Relaxed structures: amorphous Zr63Si31Hf6 oxide

A learned potential made each cell by melting and quenching, and DFT then relaxed it at 0 K.

A cell of the glass, with its volume free (Hf2O66Si10Zr21), relaxed in r2SCAN+rVV10:
99
Lattice="10.8686 0 0 0 10.8686 0 0 0 10.8686" pbc="T T T"
O 2.555 8.402 0.019
O 5.824 6.442 0.103
O 8.956 3.121 0.537
O 2.775 3.093 0.568
Si 7.29 6.409 0.739
Si 1.637 9.525 0.727
Zr 4.084 7.24 1.077
Zr 9.914 7.411 1.131
O 9.717 0.389 1.261
O 7.767 7.85 1.395
O 5.241 9.006 1.424
Zr 4.621 10.818 1.508
O 10.704 5.619 1.626
Zr 1.682 4.396 1.752
O 0.526 8.831 1.766
O 2.437 10.469 1.789
O 6.291 1.146 1.924
O 7.565 5.349 1.916
O 2.898 5.858 1.931
Zr 9.185 4.195 2.221
Zr 8.229 0.92 2.492
O 0.13 3.082 2.608
O 3.111 8.29 2.877
O 5.336 6.872 3.081
O 7.929 2.862 3.19
O 9.34 7.499 3.237
O 8.038 9.958 3.238
O 4.956 4.023 3.415
O 4.349 0.576 3.501
Zr 7.137 8.204 3.45
Zr 1.558 9.555 3.611
Zr 5.651 2.211 3.835
O 2.155 3.858 3.864
Si 4.239 7.825 3.916
O 9.686 1.234 4.275
O 9.334 4.678 4.287
O 1.007 7.486 4.335
O 5.251 9.021 4.318
O 1.728 0.549 4.378
Zr 0.666 2.213 4.41
Si 10.314 7.853 4.463
O 7.211 1.044 4.635
O 10.442 9.478 4.562
O 7.341 6.361 4.684
Zr 5.471 5.285 4.834
O 3.76 6.737 5.03
Si 8.735 5.774 5.314
Zr 8.377 2.825 5.351
O 6.563 3.645 5.375
Si 2.517 4.2 5.401
O 2.685 9.152 5.357
Zr 8.719 10.55 5.415
Hf 4.042 10.709 5.426
O 7.648 8.838 5.484
O 4.58 1.816 5.617
O 9.746 7 5.723
O 1.455 5.259 6.047
O 1.997 2.811 6.147
O 10.383 2.92 6.057
O 3.985 4.333 6.078
Zr 2.077 7.311 6.252
O 8.557 4.866 6.639
O 5.261 9.803 6.67
O 8.072 1.393 6.929
O 5.758 6.553 6.885
O 9.663 10.052 7.096
Zr 6.582 8.314 7.212
O 3.33 0.446 7.444
Zr 3.851 2.434 7.414
Zr 0.442 3.897 7.574
O 3.067 6.534 7.819
O 1.063 8.198 7.796
O 8.366 7.544 8.098
Si 7.145 1.065 8.23
O 5.573 1.553 8.159
O 0.059 5.733 8.252
Zr 10.008 8.704 8.437
O 6.907 10.336 8.501
Zr 8.565 5.52 8.636
O 1.917 2.903 8.691
Zr 4.761 10.339 8.693
O 9.548 3.647 8.835
Hf 4.964 6.069 8.825
O 5.212 8.258 8.835
O 6.734 5.067 8.891
O 4.034 4.027 9.057
Zr 1.692 6.796 9.422
O 7.713 1.813 9.544
O 10.288 1.441 9.78
Si 9.105 2.526 9.928
Si 2.656 3.717 9.943
O 9.343 9.779 9.994
O 3.538 6.337 10.227
O 0.008 7.634 10.238
O 1.531 4.88 10.323
O 4.281 0.224 10.434
O 0.912 10.427 10.491
Si 10.242 0.077 10.644
O 8.601 6.233 10.616

A cell of the glass, with its volume free (Hf2O68Si11Zr21), relaxed in r2SCAN+rVV10:
102
Lattice="11.085 0 0 0 11.085 0 0 0 11.085" pbc="T T T"
O 6.303 1.394 0.065
Zr 8.289 7.447 0.183
O 3.758 0.002 0.379
Zr 10.098 2.912 0.462
O 5.602 3.831 0.598
O 9.797 9.086 0.66
O 7.997 3.053 0.755
O 7.105 8.833 0.938
O 0.002 4.476 1.015
O 2.443 5.253 0.953
O 4.869 6.548 1.03
Si 5.958 5.397 1.114
O 1.782 2.244 1.194
Si 6.528 2.568 1.234
O 0.944 7.385 1.611
Zr 3.159 7.184 1.763
Si 4.051 10.529 1.868
O 5.607 10.426 2.144
O 10.112 1.801 2.155
Zr 1.834 3.942 2.279
O 9.035 7.186 2.269
O 3.235 9.201 2.35
Si 6.983 9.595 2.33
Zr 10.628 8.422 2.532
O 6.463 5.405 2.613
O 6.11 2.168 2.695
O 8.142 10.669 2.771
O 3.445 0.549 2.906
O 0.477 10.306 2.898
O 3.408 3.348 3.316
Zr 9.945 0.433 3.53
O 2.751 6.199 3.476
O 8.681 4.463 3.595
O 6.914 8.572 3.626
Zr 7.796 6.281 3.796
O 0.596 4.854 3.909
Hf 4.598 1.973 4.029
Zr 2.181 10.648 4.228
O 0.634 7.619 4.304
O 9.588 9.265 4.322
Si 1.445 6.181 4.412
O 5.619 0.05 4.883
O 10.831 2.361 4.948
Zr 9.863 4.244 5.042
Zr 7.547 9.95 5.14
O 8.682 0.633 5.164
O 9.585 6.291 5.228
O 0.467 0.038 5.289
O 3.068 1.204 5.27
O 3.352 9.625 5.437
O 6.914 5.957 5.502
O 5.084 2.798 5.826
Zr 10.228 8.089 5.849
O 1.782 5.949 5.97
Si 4.745 10.28 5.979
O 7.956 3.285 6.123
Si 0.254 1.378 6.156
O 5.772 9.06 6.323
O 4.429 5.362 6.405
O 8.326 8.655 6.503
Zr 6.234 4.492 6.618
Hf 8.287 1.534 6.963
Si 2.971 5.508 7.006
O 1.505 1.851 7.084
Zr 3.611 2.156 7.141
O 0.49 9.11 7.12
O 10.311 4.361 7.178
O 7.356 10.883 7.168
O 4.496 0.19 7.313
O 10.234 1.483 7.368
O 2.538 4.008 7.576
O 10.082 7.353 7.876
O 2.946 6.629 8.136
Zr 6.893 9.065 8.111
Zr 0.594 3.392 8.291
O 7.533 5.175 8.262
O 5.623 3.43 8.413
Si 10.908 8.626 8.503
Zr 9.495 5.596 8.691
O 4.84 8.991 8.892
O 7.729 1.837 9.009
O 3.381 1.682 9.221
O 0.613 5.127 9.247
Zr 2.894 8.287 9.152
O 9.954 9.769 9.187
O 7.803 7.816 9.354
O 2.588 10.309 9.367
Zr 4.477 10.974 9.433
O 0.815 8.036 9.609
O 6.647 10.553 9.626
Zr 7.068 3.849 9.73
O 9.229 3.863 9.784
O 0.412 2.32 9.977
Si 7.466 0.737 10.18
O 9.925 6.47 10.548
Zr 1.92 1.067 10.707
Si 10.075 10.311 10.729
O 8.904 0.395 10.856
Zr 0.873 6.201 10.948
O 2.79 7.464 10.878
O 7.124 5.686 11.068
O 0.399 10.954 11.08

A cell of the glass, with its volume free (Hf2O66Si10Zr21), relaxed in r2SCAN+rVV10:
99
Lattice="10.9564 0 0 0 10.9564 0 0 0 10.9564" pbc="T T T"
O 7.539 3.469 0.036
O 3.054 8.754 0.082
O 3.607 5.352 0.212
O 9.199 8.255 0.193
O 4.45 0.716 0.287
Zr 1.174 1.16 0.262
O 2.553 2.69 0.551
Hf 4.981 9.103 0.847
O 5.074 3.441 0.914
O 0.716 7.089 0.988
Zr 1.383 8.998 1.102
O 6.969 9.472 1.237
Zr 7.711 7.449 1.322
Si 10.093 2.77 1.48
O 5.36 7.299 1.455
O 9.775 4.308 1.643
O 1.442 4.752 1.639
O 1.999 0.058 1.759
O 6.741 5.358 1.796
Si 4.767 0.814 1.885
O 6.322 1.31 2.021
O 8.797 1.922 1.976
Zr 3.349 4.01 2.022
Zr 7.064 3.327 2.073
O 0.408 2.047 2.189
Zr 7.976 10.944 2.264
O 9.212 6.764 2.419
O 4.626 10.269 2.447
Zr 10.847 5.81 2.552
O 3.88 1.805 2.845
O 3.652 5.779 2.974
O 1.731 8.772 3.043
O 8.824 9.352 3.223
Zr 1.832 1.201 3.438
Zr 5.505 6.06 3.411
O 6.95 7.588 3.523
O 5.324 3.864 3.558
O 8.028 3.74 3.803
O 2.305 3.3 3.912
O 7.557 0.546 4.173
O 10.622 4.465 4.239
O 1.278 6.535 4.251
Si 8.128 8.368 4.34
Si 1.966 8.016 4.411
O 0.802 0.107 4.619
O 3.581 8.039 4.797
Zr 4.29 2.742 4.919
Si 9.212 3.841 4.859
O 9.115 7.337 5.113
O 3.104 1.057 5.348
Zr 1.521 4.715 5.271
O 9.636 2.414 5.493
O 7.44 9.271 5.524
O 5.301 6.181 5.555
O 1.27 8.748 5.706
Si 7.475 10.889 5.66
O 3.406 4.227 5.913
O 8.743 4.831 6.042
Si 4.302 7.338 6.092
Zr 1.8 10.796 6.336
O 6.111 0.495 6.37
Si 9.166 6.349 6.415
O 8.746 0.314 6.633
O 5.41 2.962 6.687
O 0.82 3.699 6.723
Si 9.805 1.513 6.813
O 10.758 6.331 6.819
O 3.069 6.642 6.977
O 0.372 0.984 7.114
O 5.054 8.278 7.197
O 8.119 6.795 7.54
Si 5.769 1.569 7.555
Zr 0.886 7.832 7.602
Zr 4.341 4.718 7.717
O 2.472 9.429 7.832
O 9.662 2.363 8.237
O 10.581 9.037 8.323
O 4.43 1.242 8.387
O 7.016 1.735 8.544
Zr 0.819 3.092 8.578
Zr 6.748 7.774 8.59
O 2.838 3.893 8.701
O 7.763 9.377 8.768
O 4.902 6.337 8.947
Zr 3.644 8.204 8.926
O 5.332 3.826 9.286
O 1.862 7.153 9.287
O 1.9 1.517 9.387
O 0.387 4.627 9.688
O 5.3 8.905 9.803
Hf 8.378 2.097 9.884
Zr 9.376 9.641 9.87
Zr 3.985 2.372 10.032
O 7.098 6.687 10.376
Zr 1.658 5.679 10.749
O 8.529 0.356 10.798
O 10.399 2.336 10.85
Zr 5.643 5.247 10.788
O 0.292 10.271 10.89

A cell of the glass, with its volume free (Hf2O66Si10Zr21), relaxed in r2SCAN+rVV10:
99
Lattice="10.9961 0 0 0 10.9961 0 0 0 10.9961" pbc="T T T"
Zr 4.822 5.923 0.031
O 8.555 3.465 0.15
O 3.907 4.177 0.209
O 8.465 10.264 0.204
Zr 10.696 2.802 0.28
O 10.755 4.838 0.29
O 7.842 7.349 0.47
O 1.112 1.482 0.92
O 3.502 6.895 1.24
O 9.549 1.307 1.3
O 0.75 9.033 1.483
Zr 10.028 10.307 1.458
O 7.202 1.783 1.861
O 5.907 6.116 1.874
Zr 2.89 8.914 1.916
O 9.226 5.679 2.168
Si 1.658 1.094 2.39
O 10.356 3.321 2.437
O 2.692 10.847 2.401
O 4.893 2.607 2.643
Zr 7.71 6.942 2.585
O 9.388 8.591 2.611
O 4.743 8.683 2.676
Si 6.1 1.656 3.048
O 2.261 2.454 3.028
Si 10.311 4.828 3.093
Hf 4.304 6.521 3.116
O 8.655 10.882 3.118
O 0.27 0.562 3.217
Zr 8.997 1.95 3.238
O 0.81 5.433 3.2
O 3.635 4.723 3.306
O 5.626 0.185 3.403
O 2.418 7.548 3.417
Si 3.638 3.145 3.502
Si 8.706 9.43 3.834
O 7.317 8.6 3.924
O 7.383 5.874 4.217
O 7.107 2.152 4.279
Si 1.47 6.497 4.264
Zr 5.388 9.527 4.45
O 9.673 4.532 4.564
O 0.223 7.201 4.947
O 5.051 7.308 4.861
O 3.936 2.732 5.055
O 9.417 1.487 5.212
O 9.457 9.633 5.241
Zr 0.092 0.235 5.336
O 1.917 1.126 5.411
O 2.521 5.972 5.393
O 3.847 9.882 5.541
Zr 8.424 5.517 5.844
O 1.086 9.554 5.754
O 6.811 10.275 5.888
Zr 7.47 1.163 6.209
Si 2.836 2.259 6.161
Si 5.368 6.762 6.365
O 9.342 7.141 6.598
O 2.108 3.56 6.741
O 5.122 5.173 6.694
O 6.899 7.154 6.656
Zr 0.326 7.883 6.834
Zr 2.618 10.441 6.938
O 7.756 4.052 7.031
Zr 8.194 8.86 6.967
O 6.033 1.9 7.339
Zr 2.958 5.289 7.272
O 4.222 7.389 7.326
O 0.539 0.536 7.409
O 3.456 1.332 7.351
O 8.498 0.204 7.634
O 1.084 6.125 7.68
O 10.054 9.114 7.898
O 1.871 8.844 8.08
Zr 6.205 3.936 8.282
O 4.192 10.116 8.428
O 4.065 3.846 8.638
Zr 10.208 0.009 8.697
O 7.455 8.795 8.761
Zr 4.961 0.967 8.963
Zr 3.583 8.248 9.069
O 9.715 5.648 9.157
O 3.058 6.224 9.434
O 6.432 2.44 9.714
Zr 0.725 5.645 9.689
O 9.679 1.638 9.814
O 6.589 5.242 9.841
O 1.616 3.668 9.868
Si 3.225 3.326 10.006
O 3.569 1.748 10.122
O 0.516 7.514 10.295
O 5.191 7.94 10.336
O 6.188 10.95 10.334
O 0.027 10.16 10.425
Hf 6.934 9.009 10.537
Zr 8.668 5.428 10.767
Si 0.973 8.92 10.847
O 2.595 9.121 10.795
Zr 7.777 1.459 10.889

A cell of the glass, with its volume free (Hf2O68Si11Zr21), relaxed in r2SCAN+rVV10:
102
Lattice="10.9326 0 0 0 10.9326 0 0 0 10.9326" pbc="T T T"
O 5.104 6.807 0.083
O 10.184 7.192 0.213
O 2.883 10.148 0.154
O 9.163 1.393 0.449
O 4.165 1.463 0.514
O 7.598 3.606 0.628
Zr 9.585 4.981 0.936
O 10.601 9.886 1.054
O 2.984 6.526 1.226
Zr 4.875 10.559 1.155
Zr 2.169 1.113 1.252
O 7.846 6.057 1.387
Si 4.537 7.051 1.562
Zr 7.914 1.939 1.742
O 0.385 5.542 1.782
O 6.638 0.274 1.937
O 4.437 8.628 1.936
Zr 9.861 8.357 1.973
O 1.67 2.901 2.27
Si 1.689 6.295 2.259
O 7.906 8.651 2.343
O 9.52 3.446 2.384
O 3.355 10.892 2.59
O 5.359 6.261 2.665
O 1.324 7.842 2.653
O 0.672 0.629 2.838
Zr 7.28 6.521 3.294
O 8.706 1.16 3.446
O 2.433 5.378 3.356
Zr 2.829 9.11 3.399
Si 2.362 3.772 3.472
Zr 10.633 2.368 3.608
O 3.899 3.262 3.624
O 9.914 9.645 3.645
O 9.453 6.888 3.662
Zr 7.678 10.223 3.697
O 7.427 4.76 4.149
Si 0.23 10.555 4.088
O 6.001 10.867 4.537
O 6.644 8.044 4.622
O 1.264 3.457 4.674
O 3.961 8.213 4.665
O 1.498 9.774 4.659
Si 4.52 3.003 5.103
O 10.758 0.748 5.16
Si 10.061 6.835 5.176
O 6.07 2.574 5.3
O 0.57 6.129 5.318
O 9.748 3.057 5.384
Si 5.307 8.2 5.526
O 3.609 1.777 5.644
Zr 7.799 3.724 5.827
O 8.132 10.237 5.78
O 4.335 4.439 5.876
O 9.965 8.27 5.907
O 9.189 5.721 6.062
Zr 6.255 0.521 6.435
Zr 0.176 4.434 6.361
O 5.157 6.974 6.629
O 5.357 9.402 6.628
O 7.874 1.782 6.844
Si 8.934 9.189 6.771
Zr 9.844 1.251 6.94
O 6.692 5.022 6.954
Si 5.093 5.368 6.972
Zr 2.828 1.323 7.416
O 0.845 2.158 7.35
O 7.909 8.118 7.463
O 9.792 10.259 7.662
O 9.115 3.954 7.761
O 4.939 1.376 7.895
O 1.094 4.681 8.016
O 2.479 10.425 7.965
Zr 8.418 6.067 8.091
O 6.867 10.416 8.235
O 4.276 5.187 8.335
O 10.187 6.902 8.525
Zr 5.87 8.451 8.469
O 9.783 1.575 8.95
O 3.987 8.03 8.986
O 2.975 2.48 9.051
O 6.691 6.694 9.096
O 6.574 3.688 9.188
Zr 0.996 3.187 9.399
Hf 2.434 9.175 9.459
Hf 8.475 3.004 9.637
O 0.342 9.133 9.568
Zr 4.958 2.529 9.722
O 1.663 7.139 9.787
Si 0.056 7.512 9.761
Si 7.036 10.713 9.813
O 8.52 5.205 9.948
Zr 3.305 5.77 10.001
O 6.801 1.348 10.181
O 5.762 9.778 10.341
O 8.388 10.015 10.279
Zr 10.211 10.857 10.275
O 10.28 3.67 10.513
O 2.025 4.424 10.541
O 0.993 1.244 10.603
Zr 6.537 5.294 10.699
O 4.714 4.278 10.808

A cell of the glass, with its volume free (Hf2O66Si10Zr21), relaxed in r2SCAN+rVV10:
99
Lattice="10.7444 0 0 0 10.7444 0 0 0 10.7444" pbc="T T T"
O 7.667 6.476 0.108
Zr 9.17 4.967 0.189
O 0.277 6.11 0.161
Hf 5.588 3.792 0.313
Zr 6.844 0.849 0.598
Zr 10.169 1.438 0.57
O 10.681 10.139 0.679
O 2.557 9.3 0.763
Si 9.448 9.136 0.884
O 2.652 6.682 1.215
O 8.128 10.003 1.261
Zr 5.986 6.865 1.351
O 1.608 4.272 1.52
Si 1.261 5.864 1.456
O 5.82 2.277 1.617
O 8.443 1.835 1.694
O 5.564 5.073 1.838
Si 3.02 8.17 1.764
O 4.623 8.203 2.128
O 9.076 5.157 2.163
O 9.597 8.298 2.247
O 6.024 10.617 2.345
O 0.163 2.055 2.464
O 3.264 2.474 2.819
O 7.245 7.396 2.764
O 0.642 6.331 2.91
Zr 4.831 1.352 3.199
O 2.472 8.283 3.301
Zr 7.572 9.466 3.288
Zr 9.281 6.655 3.44
Zr 9.097 2.03 3.562
Zr 1.648 3.208 3.555
O 8.654 0.179 4.063
O 7.779 3.354 4.24
O 3.528 0.109 4.296
Zr 4.181 8.959 4.478
O 1.969 4.896 4.691
Hf 1.735 6.965 4.742
O 6.136 9.618 4.717
O 10.498 3.05 4.802
O 0.034 8.026 4.841
O 5.815 1.702 4.851
O 4.133 6.891 4.872
O 8.348 8.021 5.016
O 9.583 5.55 5.22
O 2.384 2.421 5.509
O 4.605 4.327 5.567
O 6.662 5.8 5.58
Si 5.044 5.878 5.72
O 2.398 8.829 5.749
Zr 6.586 3.408 5.755
Si 10.046 4.126 5.906
Si 9.639 8.457 5.928
Zr 2.656 0.446 6.236
O 0.726 0.4 6.346
Zr 6.079 0.097 6.443
O 4.512 9.447 6.508
O 9.284 9.898 6.587
O 8.633 3.917 6.749
Zr 2.527 3.987 6.815
O 2.025 6.481 6.819
O 4.473 1.245 7.037
O 0.451 4.411 7.003
O 7.005 1.878 7.069
Zr 8.218 6.045 7.07
O 9.881 7.386 7.159
O 4.714 6.318 7.327
Si 10.237 0.262 7.384
Zr 3.143 8.142 7.592
O 9.552 1.68 7.666
O 6.702 4.623 7.906
O 4.287 3.845 8.083
O 2.283 2.421 8.276
O 7.379 7.406 8.289
O 6.383 10.095 8.29
O 2.8 10.468 8.329
Si 5.22 5.128 8.405
Zr 0.559 6.288 8.5
Zr 8.034 2.602 8.658
O 9.371 5.546 8.848
O 10.684 10.355 8.776
O 1.553 8.052 8.915
Zr 4.129 1.622 8.982
O 1.935 4.931 8.993
O 4.37 8.363 9.149
Si 5.473 9.457 9.474
O 6.06 2.166 9.606
Si 7.754 7.717 9.802
Zr 1.543 10.018 9.891
O 8.473 1.137 10.042
O 5.204 5.551 9.953
Zr 1.776 3.32 10.193
O 9.177 8.398 10.19
O 4.959 0.012 10.325
O 10.369 3.282 10.426
O 7.603 3.81 10.467
O 6.51 8.606 10.467
O 1.444 1.303 10.558
O 3.749 2.982 10.575
